Relaxed structures: amorphous Fe56Co30P14

A learned potential made each cell by melting and quenching, and DFT then relaxed it at 0 K.

A cell of the glass, with its volume free (30 Co, 56 Fe and 14 P atoms), relaxed in r2SCAN:
100
Lattice="10.5022 0 0 0 10.5022 0 0 0 10.5022" pbc="T T T"
Fe 5.67 5.488 0.111
Co 1.676 5.819 0.088
Fe 8.659 2.087 0.194
P 10.327 3.911 0.329
P 4.063 10.287 0.48
Fe 2.984 8.252 0.629
Co 0.675 7.911 0.726
Fe 0.484 1.459 0.816
Fe 8.169 4.869 0.833
Fe 4.81 3.132 0.897
Fe 6.115 0.763 1.121
Co 2.037 3.317 1.243
Co 9.727 9.919 1.252
Fe 9.052 7.563 1.441
P 7.065 3.007 1.533
Fe 3.514 5.255 1.477
Co 10.426 5.619 1.74
P 6.897 6.731 1.653
Fe 1.889 10.144 1.705
Fe 4.761 7.23 1.83
Fe 7.038 9.059 1.895
Co 3.657 1.286 2.072
Co 9.969 3.021 2.326
Fe 8.292 1.01 2.407
Fe 2.016 7.009 2.553
Fe 4.637 9.6 2.598
Fe 5.958 4.791 2.752
P 0.403 8.762 2.881
Fe 3.789 3.375 3.074
Co 1.767 1.967 3.223
Co 5.873 2.121 3.151
Co 1.604 4.599 3.242
Fe 8.286 6.168 3.309
Fe 0.049 0.491 3.498
Co 8.692 9.098 3.626
P 9.954 4.727 3.722
P 3.95 7.837 3.818
Co 3.878 5.634 3.861
Co 6.253 7.57 3.885
Fe 7.884 3.494 3.952
Co 0.076 6.891 4.063
Fe 2.459 9.859 4.084
Fe 6.509 10.189 4.136
Fe 4.193 1.226 4.64
Fe 10.397 2.719 4.737
Co 8.588 0.763 4.874
P 6.871 5.594 4.956
Fe 2.524 3.314 5.118
P 6.635 1.918 5.189
Fe 5.142 3.861 5.196
Fe 2.236 7.288 5.17
Fe 0.179 9.132 5.235
Co 4.505 9.269 5.338
Co 8.655 7.529 5.354
Co 1.971 1.147 5.575
Fe 1.03 5.165 5.629
Fe 9.032 5.119 5.719
Fe 5.057 6.574 5.934
P 3.26 5.203 6.135
Fe 6.711 8.322 6.173
Fe 10.385 0.798 6.367
Co 6.416 0.179 6.604
Fe 8.523 2.454 6.721
Co 2.295 9.4 6.658
Fe 0.214 7.325 6.914
Fe 8.735 9.573 6.886
Fe 0.536 3.041 7.045
Fe 7.024 4.598 7.028
Fe 3.965 0.667 7.13
Fe 5.788 2.461 7.184
Co 3.044 3.003 7.414
Fe 3.244 7.24 7.372
P 10.18 5.138 7.601
Co 4.891 8.892 7.641
Fe 8.345 6.908 7.653
P 0.42 9.533 7.825
Fe 4.67 4.838 7.949
Fe 1.746 0.991 8.083
Fe 1.902 5.311 8.136
Fe 5.94 6.868 8.288
Co 7.136 9.108 8.463
Co 7.603 1.201 8.593
Fe 9.919 1.124 8.796
Co 9.057 3.642 8.822
P 4.625 2.567 9.041
Co 1.51 7.729 8.978
Fe 3.161 9.481 9.002
Fe 5.442 0.422 9.176
P 7.467 5.251 9.168
Co 1.157 3.132 9.31
Fe 9.538 8.563 9.376
Fe 3.808 6.659 9.634
Co 6.653 3.215 9.66
Fe 9.924 6.124 9.659
Fe 3.281 4.166 9.81
Co 1.052 9.993 10
Fe 2.881 1.533 10.133
Co 7.58 7.303 10.12
Fe 5.552 8.575 10.318
Fe 7.861 10.121 10.395

A cell of the glass, with its volume free (30 Co, 56 Fe and 14 P atoms), relaxed in r2SCAN:
100
Lattice="10.5198 0 0 0 10.5198 0 0 0 10.5198" pbc="T T T"
Co 4.658 3.856 0.076
Fe 6.895 2.913 0.213
Fe 4.57 1.393 0.319
Fe 1.667 1.473 0.697
Fe 0.496 5.827 0.726
Fe 5.497 9.663 0.709
Fe 2.437 9.498 0.959
P 0.739 8.076 1.178
P 9.172 10.254 1.197
Co 2.31 4.036 1.339
P 8.51 6.7 1.279
Co 2.693 6.91 1.273
Fe 6.807 5.089 1.369
Fe 10.517 3.441 1.478
Fe 7.146 0.819 1.555
Co 7.735 8.672 1.568
Co 4.284 5.315 1.765
Fe 5.696 7.189 1.989
P 3.613 2.382 2.176
P 8.153 3.195 2.202
Co 9.554 1.534 2.348
Fe 5.839 3.014 2.432
Co 9.233 5.121 2.456
Co 4.13 8.843 2.548
Fe 0.487 10.169 2.582
Fe 2.822 0.342 2.772
Fe 9.995 7.671 3.006
P 6.291 9.294 3.032
Fe 1.352 5.329 3.069
Co 5.203 0.742 3.181
Co 1.456 2.479 3.169
Fe 1.904 8.376 3.389
Fe 8.576 9.822 3.544
Co 3.701 4.016 3.633
Co 7.743 6.883 3.612
Co 5.647 5.319 3.721
Co 3.463 6.527 3.686
Fe 7.664 1.706 4.062
Fe 10.051 3.447 4.07
Fe 7.703 4.307 4.338
Co 10.156 1.079 4.53
P 9.701 5.971 4.454
Fe 3.244 1.869 4.624
Fe 5.39 7.756 4.606
P 1.6 0.063 4.804
Co 3.696 9.75 4.789
Fe 5.635 2.948 4.906
Co 1.154 6.808 5.055
Fe 10.354 8.992 5.111
Co 6.371 10.022 5.074
Fe 2.181 4.503 5.231
P 6.748 6.07 5.507
P 3.232 7.503 5.7
Fe 7.987 8.08 5.738
P 4.845 0.869 5.829
Fe 8.519 0.047 5.925
Fe 1.156 2.483 5.947
Fe 4.451 5.501 5.908
Fe 8.784 2.641 6.118
Fe 10.432 4.78 6.246
Fe 3.871 3.024 6.726
Fe 0.238 0.513 6.76
Fe 6.446 4.213 6.833
Fe 1.748 8.852 6.791
Fe 4.653 9.127 6.849
Fe 2.731 0.662 6.877
Fe 6.684 1.575 6.9
Fe 10.233 7.206 6.998
Co 2.035 6.128 7.24
Fe 7.055 9.66 7.581
P 1.821 3.974 7.69
Fe 6.129 6.787 7.665
Co 8.58 5.279 7.771
Fe 10.122 3.063 8.056
P 8.254 7.76 8.069
Co 10.164 9.284 8.093
Fe 4.739 0.631 8.213
Co 8.841 0.879 8.162
Co 4.309 4.901 8.223
Co 3.702 7.392 8.152
Co 7.86 3.01 8.521
Fe 5.463 2.831 8.704
Fe 0.264 5.522 8.748
Co 0.858 1.148 8.876
Fe 2.969 2.376 9.104
Co 5.532 8.837 9.07
Fe 2.689 10.104 9.103
Fe 1.474 7.767 9.246
Co 6.556 4.906 9.276
Fe 6.745 0.84 9.516
Fe 2.626 5.316 9.834
Fe 9.651 7.448 9.84
Fe 8.221 9.547 9.768
Co 0.928 3.502 9.905
Fe 7.154 7.129 10.024
Fe 8.938 4.545 10.218
Fe 4.907 6.336 10.174
Fe 9.303 1.768 10.324
P 3.764 8.234 10.277
Co 0.341 9.874 10.351

A cell of the glass, with its volume free (30 Co, 56 Fe and 14 P atoms), relaxed in r2SCAN:
100
Lattice="10.5053 0 0 0 10.5053 0 0 0 10.5053" pbc="T T T"
Co 2.899 5.544 0.03
Co 1.841 3.293 0.171
Fe 5.623 8.524 0.262
Co 0.961 1.018 0.418
P 6.327 3.827 0.441
Fe 9.609 6.93 0.428
Fe 2.49 9.445 0.434
Fe 9.909 3.079 0.563
Fe 3.335 1.533 0.969
Fe 1.619 7.097 1.131
Fe 8.159 8.926 1.051
Co 7.795 2.349 1.153
Fe 0.12 9.238 1.225
Fe 6.631 0.3 1.297
Fe 7.112 6.631 1.445
Fe 4.957 5.115 1.745
Fe 4.111 7.386 1.708
Co 0.723 4.896 1.764
Co 4.215 10 2.029
Fe 5.34 2.429 2.087
Co 3.053 3.951 2.146
P 9.074 5.338 2.063
Fe 9.654 0.929 2.241
Fe 1.227 2.489 2.302
Co 1.826 0.19 2.58
Fe 6.301 8.597 2.637
Fe 7.178 4.233 2.668
Fe 10.022 7.474 2.871
Fe 9.52 3.227 3.099
Fe 2.109 8.393 3.156
P 1.544 6.192 3.302
Fe 7.466 1.613 3.376
Co 8.283 9.699 3.367
Fe 3.499 1.952 3.509
Fe 5.838 6.489 3.546
P 0.104 9.76 3.65
Co 5.704 0.136 3.749
Fe 4.847 4.133 4.027
Co 3.527 6.136 4.109
Co 4.367 8.321 4.067
P 3.418 10.315 4.195
Fe 1.811 4.088 4.293
Fe 10.088 5.353 4.281
Fe 8.112 6.957 4.429
Fe 1.297 1.49 4.548
P 6.874 5.023 4.828
Fe 9.508 1.098 4.914
Fe 6.661 8.711 5.144
Co 7.565 2.964 5.268
P 10.187 3.291 5.259
Co 1.744 9.401 5.436
Co 7.449 0.476 5.508
Co 5.349 1.699 5.489
P 3.536 2.997 5.549
Co 1.351 6.787 5.457
Fe 9.439 9.138 5.46
Fe 5.373 6.594 5.982
P 9.743 6.89 6.076
Fe 4.544 9.471 6.09
Fe 3.057 0.874 6.325
Co 3.08 5.001 6.278
Fe 8.463 5.042 6.346
Fe 5.684 4.065 6.487
Co 3.303 7.521 6.592
Co 1.594 2.757 6.722
Fe 0.421 4.837 6.93
Fe 0.661 0.518 6.954
Co 9.238 2.525 7.043
P 6.576 9.954 7.16
Fe 8.02 8.173 7.269
Fe 0.366 8.525 7.307
Co 6.7 1.787 7.454
Co 8.928 0.182 7.682
Fe 4.203 2.776 7.821
Co 4.761 0.371 8.016
Fe 6.985 5.996 7.986
Fe 2.707 9.372 8.011
Fe 1.862 6.414 8.088
Fe 4.322 5.531 8.203
Fe 5.475 8.081 8.151
Fe 9.514 6.56 8.426
P 9.015 4.254 8.458
Co 2.306 4.046 8.564
Fe 6.337 3.877 8.698
Fe 0.313 2.467 8.831
Fe 2.61 1.322 8.977
P 0.673 10.167 9.166
Fe 8.133 2.232 9.265
Co 9.308 8.875 9.356
Fe 6.992 10.18 9.393
Fe 3.554 7.582 9.557
Co 0.99 7.895 9.606
Fe 0.445 5.106 9.745
P 7.48 7.594 9.655
Co 5.681 1.791 9.918
Fe 5.632 6.038 10.118
P 4.497 10.355 10.124
Co 4.172 3.611 10.242
Fe 9.194 0.504 10.379
Co 8.201 4.886 10.395

A cell of the glass, with its volume free (30 Co, 56 Fe and 14 P atoms), relaxed in r2SCAN:
100
Lattice="10.5078 0 0 0 10.5078 0 0 0 10.5078" pbc="T T T"
P 5.619 7.424 0.153
Co 6.318 9.577 0.338
Fe 4.368 3.294 0.395
Fe 3.342 5.899 0.415
Fe 3.703 8.772 0.442
Co 1.826 1.991 0.469
P 9.59 7.19 0.531
P 5.936 1.384 0.656
Fe 7.065 3.788 0.753
Fe 8.761 9.45 0.8
P 2.696 0.123 1.287
Fe 0.701 9.44 1.33
Co 0.971 5.653 1.402
Fe 9.905 1.185 1.488
Co 7.084 6.398 1.532
Fe 2.486 3.835 1.837
Fe 9.19 5.147 1.934
Fe 5.104 5.036 1.963
Co 2.072 7.611 2.127
Fe 7.448 0.552 2.221
Co 0.274 3.363 2.189
Co 8.472 2.795 2.256
Fe 4.636 7.601 2.318
Fe 5.086 10.309 2.385
Co 3.61 1.828 2.491
Fe 9.696 7.77 2.596
Fe 5.868 2.508 2.666
Co 1.322 1.171 2.847
Fe 7.125 8.468 2.881
Co 3.055 5.631 3.071
Co 7.037 4.505 3.285
Fe 2.859 9.823 3.35
Co 9.427 10.244 3.325
Fe 0.56 6.091 3.85
Co 8.219 6.515 3.846
P 0.902 8.611 3.862
Fe 3.962 3.589 4.01
Fe 10.117 2.01 4.14
Co 1.563 3.585 4.232
Co 9.331 4.265 4.187
Co 7.763 1.97 4.315
Co 2.936 7.551 4.332
Fe 5.215 6.188 4.394
Fe 4.976 8.8 4.389
Co 5.049 1.032 4.571
Fe 7.045 10.162 4.554
Fe 2.616 1.545 4.989
Fe 9.164 8.484 4.968
Co 6.074 3.295 5.095
Fe 0.674 10.447 5.165
P 7.289 5.276 5.557
Fe 2.686 5.564 5.571
Fe 6.798 7.633 5.733
Fe 2.729 9.516 5.755
P 0.474 4.538 5.866
Fe 1.028 7.512 5.95
Fe 9 0.54 5.992
Co 9.389 6.031 5.973
P 4.384 4.266 6.217
Fe 8.628 3.327 6.333
Fe 0.455 2.115 6.409
Co 3.93 7.674 6.493
Fe 4.978 10.036 6.484
Fe 6.785 1.459 6.606
P 7.235 9.67 6.787
Co 4.495 2.17 6.94
Fe 2.308 3.511 7.063
Fe 5.438 6.1 7.15
Fe 6.412 3.906 7.339
Co 8.817 8.231 7.3
Fe 2.569 0.694 7.409
Co 0.27 10.283 7.563
P 10.399 6.813 7.781
Fe 7.826 6.021 7.852
Fe 1.958 8.467 7.95
Co 10.31 4.23 8.02
Fe 2.201 6.05 7.974
Fe 9.179 1.803 8.168
Fe 6.094 8.223 8.243
Fe 4.119 4.459 8.579
P 3.916 9.49 8.639
Fe 5.968 0.239 8.662
Co 0.991 2.008 8.731
Fe 8.28 9.999 8.817
P 7.982 3.641 8.936
P 3.272 2.347 8.965
Co 4.045 7.189 9.013
Fe 5.909 2.597 9.185
Fe 10.285 8.612 9.37
Fe 6.022 5.392 9.653
Fe 0.378 5.887 9.695
Co 1.817 10.192 9.677
P 10.214 0.449 9.828
Fe 1.906 4.088 9.78
Co 7.764 7.727 9.795
Fe 8.585 5.413 10.074
Fe 4.102 0.719 10.184
Fe 8.032 1.444 10.342
Co 1.763 7.623 10.253
Fe 9.971 3.334 10.444
